Relaxed structures: P4/nmm ZrSiSe(001) on I-42d ZnSnAs2(100)

10 cells of ZrSiSe(001) on 2 of ZnSnAs2(100), with [3-10] along [010]; the film is strained by +2.6% and +2.5% in the plane and −2.8% along its normal. The learned potential PET-MAD placed the film on the substrate, for up to three pairs of terminations. DFT then relaxed up to 6 Å on each side of the interface, with the rest of the substrate held and the rest of the film rigid, and the same atoms of each slab alone.

The interface (64 As, 40 Se, 40 Si, 32 Sn, 32 Zn and 40 Zr atoms), relaxed in r2SCAN+rVV10:
248
Lattice="11.7013 0 0 0 11.709 0 0 0 53.76" pbc="T T F"
As 1.032 0.709 6.993
As 6.883 0.709 6.993
As 5.17 10.6 7.018
As 11.02 10.6 7.018
Sn 3.039 11.505 8.538
Sn 8.89 11.505 8.538
Sn 0.461 8.628 8.554
Sn 6.312 8.628 8.554
Zn 0.359 2.326 8.686
Zn 6.209 2.326 8.686
Zn 2.297 6.576 8.963
Zn 8.147 6.576 8.963
As 1.407 4.38 9.719
As 7.258 4.38 9.719
As 4.326 7.476 9.946
As 10.176 7.476 9.946
As 4.421 1.465 10.025
As 10.271 1.465 10.025
As 1.544 10.243 10.292
As 7.394 10.243 10.292
Sn 5.789 5.855 11.408
Sn 11.64 5.855 11.408
Zn 5.836 0.019 11.455
Zn 11.687 0.019 11.455
Sn 2.889 2.984 11.45
Sn 8.739 2.984 11.45
Zn 2.964 8.775 11.522
Zn 8.815 8.775 11.522
As 4.388 10.245 12.783
As 10.239 10.245 12.783
As 1.325 1.464 12.921
As 7.176 1.464 12.921
As 1.6 7.318 12.921
As 7.451 7.318 12.921
As 4.388 4.391 13.058
As 10.239 4.391 13.058
Sn 2.925 0 14.383
Sn 8.776 0 14.383
Zn 0 2.927 14.383
Zn 5.851 2.927 14.383
Zn 2.925 5.854 14.383
Zn 8.776 5.854 14.383
Sn 0 8.782 14.383
Sn 5.851 8.782 14.383
As 1.463 4.391 15.708
As 7.313 4.391 15.708
As 4.526 1.464 15.846
As 10.376 1.464 15.846
As 4.25 7.318 15.846
As 10.101 7.318 15.846
As 1.463 10.245 15.984
As 7.313 10.245 15.984
Zn 0 0 17.309
Zn 5.851 0 17.309
Sn 2.925 2.927 17.309
Sn 8.776 2.927 17.309
Sn 0 5.854 17.309
Sn 5.851 5.854 17.309
Zn 2.925 8.782 17.309
Zn 8.776 8.782 17.309
As 4.388 10.245 18.634
As 10.239 10.245 18.634
As 1.325 1.464 18.771
As 7.176 1.464 18.771
As 1.6 7.318 18.771
As 7.451 7.318 18.771
As 4.388 4.391 18.909
As 10.239 4.391 18.909
Sn 2.925 0 20.234
Sn 8.776 0 20.234
Zn 0 2.927 20.234
Zn 5.851 2.927 20.234
Zn 2.925 5.854 20.234
Zn 8.776 5.854 20.234
Sn 0 8.782 20.234
Sn 5.851 8.782 20.234
As 1.463 4.391 21.559
As 7.313 4.391 21.559
As 4.526 1.464 21.697
As 10.376 1.464 21.697
As 4.25 7.318 21.697
As 10.101 7.318 21.697
As 1.463 10.245 21.834
As 7.313 10.245 21.834
Zn 0 0 23.159
Zn 5.851 0 23.159
Sn 2.925 2.927 23.159
Sn 8.776 2.927 23.159
Sn 0 5.854 23.159
Sn 5.851 5.854 23.159
Zn 2.925 8.782 23.159
Zn 8.776 8.782 23.159
As 4.388 10.245 24.484
As 10.239 10.245 24.484
As 1.325 1.464 24.622
As 7.176 1.464 24.622
As 1.6 7.318 24.622
As 7.451 7.318 24.622
As 4.388 4.391 24.76
As 10.239 4.391 24.76
Zn 5.74 2.823 26.044
Zn 8.77 5.853 25.982
Sn 3.036 0.043 26.135
Zn 0.029 2.969 26.056
Zn 2.921 5.871 26.072
Sn 0.065 8.883 26.054
Sn 8.814 11.705 26.144
Sn 5.876 8.858 26.155
As 7.389 4.216 27.077
As 10.047 7.439 27.306
As 1.5 4.381 27.388
As 10.338 1.607 27.567
As 4.269 7.295 27.572
As 4.554 1.509 27.767
As 1.559 10.259 27.781
As 7.292 10.365 27.906
Sn 5.803 5.474 28.648
Zn 0.464 0.533 28.681
Sn 11.431 5.767 28.69
Zn 8.382 8.369 28.785
Sn 8.372 2.692 29.009
Zn 2.632 8.349 28.982
Sn 2.387 2.508 29.094
Zn 6.449 0.697 29.295
As 4.655 3.608 30.112
As 9.478 4.869 30.213
As 7.572 6.553 30.201
As 0.646 7.69 30.177
Se 6.688 0.42 31.918
Se 11.444 2.766 32.027
Se 5.59 8.667 32.02
Se 10.271 11.017 31.994
Se 3.188 1.538 32.125
Se 4.351 5.11 32.137
Se 2.135 9.877 32.072
Se 0.973 6.33 32.204
Se 7.812 3.851 32.268
Se 9.225 7.594 32.263
Zr 10.208 5.105 33.128
Zr 6.812 6.333 33.116
Zr 0.877 0.445 33.182
Zr 9.1 1.594 33.167
Zr 5.514 2.755 33.164
Zr 2.055 3.877 33.198
Zr 3.278 7.558 33.193
Zr 11.492 8.71 33.173
Zr 7.937 9.829 33.158
Zr 4.415 10.966 33.178
Si 4.998 1.02 35.279
Si 10.842 1.038 35.274
Si 1.476 2.188 35.291
Si 7.323 2.181 35.274
Si 3.821 3.367 35.288
Si 9.68 3.365 35.272
Si 6.157 4.549 35.263
Si 0.309 4.557 35.261
Si 2.664 5.721 35.26
Si 8.508 5.719 35.274
Si 5.01 6.881 35.258
Si 10.865 6.894 35.268
Si 1.499 8.075 35.286
Si 7.341 8.072 35.272
Si 3.84 9.244 35.292
Si 9.695 9.25 35.282
Si 0.322 10.416 35.291
Si 6.178 10.4 35.266
Si 2.655 11.569 35.288
Si 8.501 11.573 35.268
Zr 6.754 0.449 37.416
Zr 3.244 1.62 37.416
Zr 11.435 2.791 37.416
Zr 7.924 3.962 37.416
Zr 4.414 5.133 37.416
Zr 0.904 6.304 37.416
Zr 9.095 7.475 37.416
Zr 5.584 8.646 37.416
Zr 2.074 9.817 37.416
Zr 10.265 10.988 37.416
Se 0.904 0.451 38.396
Se 9.094 1.622 38.396
Se 5.584 2.792 38.396
Se 2.074 3.963 38.396
Se 10.265 5.134 38.396
Se 6.754 6.305 38.396
Se 3.244 7.476 38.396
Se 11.435 8.647 38.396
Se 7.924 9.818 38.396
Se 4.414 10.989 38.396
Se 6.753 0.45 40.46
Se 3.242 1.621 40.46
Se 11.433 2.792 40.46
Se 7.923 3.963 40.46
Se 4.412 5.134 40.46
Se 0.902 6.305 40.46
Se 9.093 7.476 40.46
Se 5.583 8.646 40.46
Se 2.072 9.817 40.46
Se 10.263 10.988 40.46
Zr 0.902 0.451 41.439
Zr 9.093 1.621 41.439
Zr 5.583 2.792 41.439
Zr 2.073 3.963 41.439
Zr 10.264 5.134 41.439
Zr 6.753 6.305 41.439
Zr 3.243 7.476 41.439
Zr 11.434 8.647 41.439
Zr 7.923 9.818 41.439
Zr 4.413 10.989 41.439
Si 4.995 1.037 43.576
Si 10.848 1.033 43.576
Si 1.485 2.208 43.576
Si 7.338 2.204 43.576
Si 3.828 3.375 43.576
Si 9.676 3.379 43.576
Si 0.317 4.546 43.576
Si 6.165 4.55 43.576
Si 2.655 5.721 43.576
Si 8.508 5.717 43.576
Si 4.998 6.888 43.576
Si 10.846 6.891 43.576
Si 1.487 8.058 43.576
Si 7.335 8.062 43.576
Si 3.825 9.233 43.576
Si 9.678 9.229 43.576
Si 0.315 10.404 43.576
Si 6.168 10.4 43.576
Si 2.658 11.571 43.576
Si 8.506 11.575 43.576
Zr 6.754 0.448 45.708
Zr 3.244 1.618 45.708
Zr 11.435 2.789 45.708
Zr 7.925 3.96 45.708
Zr 4.414 5.131 45.708
Zr 0.904 6.302 45.708
Zr 9.095 7.473 45.708
Zr 5.584 8.644 45.708
Zr 2.074 9.815 45.708
Zr 10.265 10.986 45.708
Se 0.903 0.447 46.783
Se 9.094 1.618 46.783
Se 5.583 2.789 46.783
Se 2.073 3.96 46.783
Se 10.264 5.131 46.783
Se 6.753 6.302 46.783
Se 3.243 7.473 46.783
Se 11.434 8.644 46.783
Se 7.923 9.815 46.783
Se 4.413 10.986 46.783

The strained slab of P4/nmm ZrSiSe(001) alone (40 Se, 40 Si and 40 Zr atoms), relaxed in r2SCAN+rVV10:
120
Lattice="11.7013 0 0 0 11.709 0 0 0 28" pbc="T T F"
Se 10.477 0.278 6.641
Se 2.286 1.45 6.642
Se 5.796 2.62 6.641
Se 9.306 3.791 6.641
Se 1.116 4.962 6.641
Se 4.626 6.133 6.641
Se 8.137 7.304 6.642
Se 11.647 8.475 6.641
Se 3.456 9.646 6.641
Se 6.966 10.817 6.641
Zr 4.627 0.279 7.72
Zr 8.137 1.45 7.72
Zr 11.647 2.621 7.72
Zr 3.456 3.792 7.719
Zr 6.966 4.963 7.719
Zr 10.477 6.134 7.72
Zr 2.286 7.305 7.719
Zr 5.796 8.476 7.72
Zr 9.307 9.647 7.72
Zr 1.116 10.818 7.72
Si 0.529 0.864 9.853
Si 6.378 0.862 9.854
Si 4.039 2.035 9.853
Si 9.889 2.033 9.853
Si 1.698 3.204 9.854
Si 7.55 3.206 9.853
Si 5.208 4.374 9.854
Si 11.06 4.377 9.853
Si 2.869 5.548 9.853
Si 8.719 5.546 9.853
Si 0.529 6.716 9.854
Si 6.38 6.719 9.853
Si 4.038 7.887 9.854
Si 9.89 7.889 9.853
Si 1.699 9.06 9.853
Si 7.549 9.058 9.854
Si 5.209 10.231 9.853
Si 11.06 10.229 9.854
Si 2.868 11.4 9.854
Si 8.72 11.402 9.854
Zr 10.477 0.277 11.991
Zr 2.286 1.448 11.991
Zr 5.796 2.619 11.991
Zr 9.307 3.79 11.991
Zr 1.116 4.96 11.991
Zr 4.626 6.131 11.991
Zr 8.137 7.302 11.991
Zr 11.647 8.473 11.991
Zr 3.456 9.644 11.991
Zr 6.966 10.815 11.991
Se 4.626 0.276 12.971
Se 8.136 1.446 12.971
Se 11.647 2.617 12.971
Se 3.456 3.788 12.971
Se 6.966 4.959 12.971
Se 10.477 6.13 12.971
Se 2.286 7.301 12.971
Se 5.796 8.472 12.971
Se 9.306 9.643 12.971
Se 1.116 10.813 12.971
Se 10.475 0.276 15.035
Se 2.284 1.447 15.035
Se 5.795 2.618 15.035
Se 9.305 3.789 15.035
Se 1.114 4.96 15.035
Se 4.625 6.131 15.035
Se 8.135 7.301 15.035
Se 11.645 8.472 15.035
Se 3.454 9.643 15.035
Se 6.965 10.814 15.035
Zr 4.625 0.276 16.015
Zr 8.135 1.447 16.015
Zr 11.646 2.617 16.015
Zr 3.455 3.788 16.015
Zr 6.965 4.959 16.015
Zr 10.476 6.13 16.015
Zr 2.285 7.301 16.015
Zr 5.795 8.472 16.015
Zr 9.305 9.643 16.015
Zr 1.115 10.814 16.015
Si 0.527 0.86 18.151
Si 6.38 0.864 18.151
Si 4.037 2.031 18.151
Si 9.89 2.035 18.151
Si 1.699 3.206 18.151
Si 7.547 3.202 18.151
Si 5.21 4.377 18.151
Si 11.058 4.373 18.151
Si 2.867 5.544 18.151
Si 8.72 5.548 18.151
Si 0.529 6.718 18.151
Si 6.377 6.715 18.151
Si 4.04 7.889 18.151
Si 9.888 7.886 18.151
Si 1.697 9.056 18.151
Si 7.55 9.06 18.151
Si 5.207 10.227 18.151
Si 11.061 10.231 18.151
Si 2.87 11.402 18.151
Si 8.718 11.398 18.151
Zr 10.477 0.279 20.284
Zr 2.286 1.45 20.284
Zr 5.796 2.62 20.284
Zr 9.307 3.791 20.284
Zr 1.116 4.962 20.284
Zr 4.626 6.133 20.284
Zr 8.137 7.304 20.284
Zr 11.647 8.475 20.284
Zr 3.456 9.646 20.284
Zr 6.966 10.817 20.284
Se 4.625 0.279 21.359
Se 8.136 1.45 21.359
Se 11.646 2.621 21.359
Se 3.455 3.791 21.359
Se 6.965 4.962 21.359
Se 10.476 6.133 21.359
Se 2.285 7.304 21.359
Se 5.795 8.475 21.359
Se 9.306 9.646 21.359
Se 1.115 10.817 21.359

The interface (64 As, 40 Se, 40 Si, 32 Sn, 32 Zn and 40 Zr atoms), relaxed in r2SCAN+rVV10:
248
Lattice="11.7013 0 0 0 11.709 0 0 0 53.76" pbc="T T F"
Sn 5.369 6.289 6.741
Sn 11.219 6.289 6.741
Zn 5.843 0.044 8.399
Zn 11.693 0.044 8.399
As 1.626 1.674 8.521
As 7.476 1.674 8.521
As 4.205 10.082 8.542
As 10.055 10.082 8.542
As 4.992 4.964 8.938
As 10.843 4.964 8.938
As 0.973 6.69 8.918
As 6.824 6.69 8.918
Sn 2.871 0.051 10.15
Sn 8.722 0.051 10.15
Zn 0.171 2.835 10.12
Zn 6.022 2.835 10.12
Zn 3.015 5.795 10.213
Zn 8.865 5.795 10.213
Sn 5.757 8.783 10.232
Sn 11.607 8.783 10.232
As 1.502 4.369 11.529
As 7.352 4.369 11.529
As 4.541 1.495 11.62
As 10.391 1.495 11.62
As 4.187 7.327 11.719
As 10.038 7.327 11.719
As 1.461 10.225 11.789
As 7.312 10.225 11.789
Zn 0 0 13.121
Zn 5.851 0 13.121
Sn 2.925 2.927 13.121
Sn 8.776 2.927 13.121
Sn 0 5.854 13.121
Sn 5.851 5.854 13.121
Zn 2.925 8.782 13.121
Zn 8.776 8.782 13.121
As 4.388 10.245 14.446
As 10.239 10.245 14.446
As 1.325 1.464 14.583
As 7.176 1.464 14.583
As 1.6 7.318 14.583
As 7.451 7.318 14.583
As 4.388 4.391 14.721
As 10.239 4.391 14.721
Sn 2.925 0 16.046
Sn 8.776 0 16.046
Zn 0 2.927 16.046
Zn 5.851 2.927 16.046
Zn 2.925 5.854 16.046
Zn 8.776 5.854 16.046
Sn 0 8.782 16.046
Sn 5.851 8.782 16.046
As 1.463 4.391 17.371
As 7.313 4.391 17.371
As 4.526 1.464 17.509
As 10.376 1.464 17.509
As 4.25 7.318 17.509
As 10.101 7.318 17.509
As 1.463 10.245 17.646
As 7.313 10.245 17.646
Zn 0 0 18.971
Zn 5.851 0 18.971
Sn 2.925 2.927 18.971
Sn 8.776 2.927 18.971
Sn 0 5.854 18.971
Sn 5.851 5.854 18.971
Zn 2.925 8.782 18.971
Zn 8.776 8.782 18.971
As 4.388 10.245 20.297
As 10.239 10.245 20.297
As 1.325 1.464 20.434
As 7.176 1.464 20.434
As 1.6 7.318 20.434
As 7.451 7.318 20.434
As 4.388 4.391 20.572
As 10.239 4.391 20.572
Sn 2.925 0 21.897
Sn 8.776 0 21.897
Zn 0 2.927 21.897
Zn 5.851 2.927 21.897
Zn 2.925 5.854 21.897
Zn 8.776 5.854 21.897
Sn 0 8.782 21.897
Sn 5.851 8.782 21.897
As 1.463 4.391 23.222
As 7.313 4.391 23.222
As 4.526 1.464 23.36
As 10.376 1.464 23.36
As 4.25 7.318 23.36
As 10.101 7.318 23.36
As 1.463 10.245 23.497
As 7.313 10.245 23.497
Zn 0 0 24.822
Zn 5.851 0 24.822
Sn 2.925 2.927 24.822
Sn 8.776 2.927 24.822
Sn 0 5.854 24.822
Sn 5.851 5.854 24.822
Zn 2.925 8.782 24.822
Zn 8.776 8.782 24.822
As 10.289 10.184 26.117
As 4.334 10.293 26.093
As 7.459 7.314 26.244
As 1.338 1.462 26.267
As 7.158 1.494 26.281
As 1.61 7.333 26.261
As 4.386 4.371 26.442
As 10.181 4.428 26.411
Sn 5.788 8.765 27.637
Zn 11.628 2.9 27.668
Sn 8.769 11.644 27.65
Sn 2.937 0.038 27.793
Zn 5.868 2.94 27.846
Zn 2.943 5.938 27.769
Zn 8.726 5.909 27.824
Sn 11.684 8.705 27.811
As 1.443 4.368 28.902
As 10.424 1.335 29.204
As 4.505 7.159 29.218
As 4.695 1.266 29.293
As 6.897 4.803 29.295
As 10.447 6.929 29.299
As 7.21 10.274 29.264
As 1.262 10.432 29.379
Sn 8.731 3.174 29.623
Zn 8.688 8.441 29.712
Zn 3.034 8.9 29.822
Sn 3.27 3.22 30.321
Se 2.256 1.437 32.347
Se 8.137 7.352 32.308
Se 10.478 0.244 32.421
Se 5.873 2.593 32.394
Se 9.349 3.761 32.351
Se 1.099 4.981 32.356
Se 4.645 6.139 32.389
Se 11.682 8.488 32.372
Se 3.493 9.622 32.364
Se 6.981 10.825 32.456
Zr 4.661 0.29 33.428
Zr 11.673 2.607 33.443
Zr 3.488 3.792 33.399
Zr 6.95 4.969 33.404
Zr 10.509 6.164 33.414
Zr 2.295 7.283 33.446
Zr 1.105 10.795 33.437
Zr 8.145 1.421 33.48
Zr 5.815 8.461 33.455
Zr 9.33 9.649 33.462
Si 11.069 4.381 35.548
Si 8.733 5.545 35.534
Si 2.885 11.4 35.548
Si 0.55 0.858 35.561
Si 6.391 0.863 35.574
Si 4.053 2.033 35.551
Si 9.913 2.039 35.567
Si 1.721 3.204 35.553
Si 7.564 3.212 35.558
Si 5.232 4.374 35.551
Si 2.883 5.541 35.559
Si 0.543 6.712 35.56
Si 6.399 6.712 35.557
Si 4.055 7.885 35.566
Si 9.905 7.884 35.56
Si 1.72 9.053 35.56
Si 7.568 9.051 35.57
Si 5.216 10.23 35.559
Si 11.08 10.226 35.57
Si 8.739 11.392 35.582
Zr 10.491 0.275 37.7
Zr 2.3 1.446 37.7
Zr 5.811 2.617 37.7
Zr 9.321 3.788 37.7
Zr 1.13 4.959 37.7
Zr 4.641 6.13 37.7
Zr 8.151 7.3 37.7
Zr 11.661 8.471 37.7
Zr 3.47 9.642 37.7
Zr 6.981 10.813 37.7
Se 4.641 0.274 38.68
Se 8.151 1.445 38.68
Se 11.661 2.616 38.68
Se 3.47 3.787 38.68
Se 6.981 4.957 38.68
Se 10.491 6.128 38.68
Se 2.3 7.299 38.68
Se 5.811 8.47 38.68
Se 9.321 9.641 38.68
Se 1.13 10.812 38.68
Se 10.49 0.274 40.744
Se 2.299 1.445 40.744
Se 5.809 2.616 40.744
Se 9.32 3.787 40.744
Se 1.129 4.958 40.744
Se 4.639 6.129 40.744
Se 8.149 7.3 40.744
Se 11.66 8.471 40.744
Se 3.469 9.642 40.744
Se 6.979 10.812 40.744
Zr 4.639 0.274 41.724
Zr 8.15 1.445 41.724
Zr 11.66 2.616 41.724
Zr 3.469 3.787 41.724
Zr 6.98 4.957 41.724
Zr 10.49 6.128 41.724
Zr 2.299 7.299 41.724
Zr 5.809 8.47 41.724
Zr 9.32 9.641 41.724
Zr 1.129 10.812 41.724
Si 0.541 0.858 43.86
Si 6.395 0.862 43.86
Si 4.051 2.029 43.86
Si 9.905 2.033 43.86
Si 1.714 3.204 43.86
Si 7.562 3.2 43.86
Si 5.224 4.375 43.86
Si 11.072 4.371 43.86
Si 2.881 5.542 43.86
Si 8.735 5.546 43.86
Si 0.544 6.717 43.86
Si 6.392 6.713 43.86
Si 4.054 7.888 43.86
Si 9.902 7.884 43.86
Si 1.711 9.055 43.86
Si 7.565 9.059 43.86
Si 5.222 10.226 43.86
Si 11.075 10.229 43.86
Si 2.884 11.4 43.86
Si 8.732 11.396 43.86
Zr 10.491 0.277 45.993
Zr 2.3 1.448 45.993
Zr 5.811 2.619 45.993
Zr 9.321 3.79 45.993
Zr 1.13 4.96 45.993
Zr 4.641 6.131 45.993
Zr 8.151 7.302 45.993
Zr 11.661 8.473 45.993
Zr 3.47 9.644 45.993
Zr 6.981 10.815 45.993
Se 4.64 0.277 47.068
Se 8.15 1.448 47.068
Se 11.66 2.619 47.068
Se 3.47 3.79 47.068
Se 6.98 4.961 47.068
Se 10.49 6.132 47.068
Se 2.299 7.302 47.068
Se 5.81 8.473 47.068
Se 9.32 9.644 47.068
Se 1.129 10.815 47.068
